Triclinic Ag4Ga4Se3S5 from first principles

This crystal was modelled from AgGaS2 (Pna21; itself a constructed crystal) by replacing 37.5% of the S by Se in an ordered pattern.

Our DFT code relaxed the cell in HSE06, with our DFT code's soft PAW datasets, plane waves to 420 eV, Gaussian smearing of 0.02 eV. A copy was also relaxed with r2SCAN (our DFT code).

Computing times, on virtual CPUs of a shared AMD EPYC server
Method | k-points | One run
HSE06 (our DFT code) | 4×4×4 | 2.9 min on 6 CPUs
r2SCAN (our DFT code) | 4×4×4 | 1.8 min on 2 CPUs
LAK (VASP) | 4×4×4 | not given
r2SCANh (VASP) | 2×2×3 | not given
One run is the wall time to compute the 16-atom cell from scratch, at fixed geometry with those k-points, plus any analysis of its bands, orbitals and charges, which differs between methods.

The formation energy's elemental references include the S8 molecule.

The crystal is triclinic (P1). Its primitive cell in fractional coordinates:
a, b, c = 6.778, 8.216, 6.62 Å; α, β, γ = 90.73°, 90.01°, 89.53°
S 0.057 0.6094 0.6559
S 0.4396 0.1058 0.1557
S 0.103 0.1421 0.609
S 0.8988 0.8584 0.1096
S 0.3956 0.6476 0.1068
Se 0.9455 0.3875 0.15
Se 0.5667 0.8866 0.6494
Se 0.5948 0.3664 0.6176
Ga 0.0713 0.6317 0.0027
Ga 0.9373 0.3745 0.5154
Ga 0.4261 0.1262 0.5036
Ga 0.5707 0.8738 0.0147
Ag 0.0932 0.1102 0.9932
Ag 0.9315 0.8765 0.4945
Ag 0.3953 0.6282 0.4881
Ag 0.5736 0.3751 0.0196

At 0 K, PBEsol in our DFT code finds no imaginary vibration at the zone centre. Its HSE06 energy of mixing from AgGaS2 and AgGaSe2 in the Pna21 structure is +6 meV/atom.

Band gap (eV): HSE06 gives 2.04, r2SCAN gives 1.44
Formation energy (eV/atom): HSE06 gives −0.613, r2SCAN gives −0.604
Volume per atom (Å³): HSE06 gives 23.04, r2SCAN gives 22.76

In HSE06 the gap is direct. Local-orbital PBEsol+D3 in the program GPAW disagrees on the band gap, giving 0.83 eV. PBEsol in our DFT code disagrees on the band gap, giving 0.84 eV.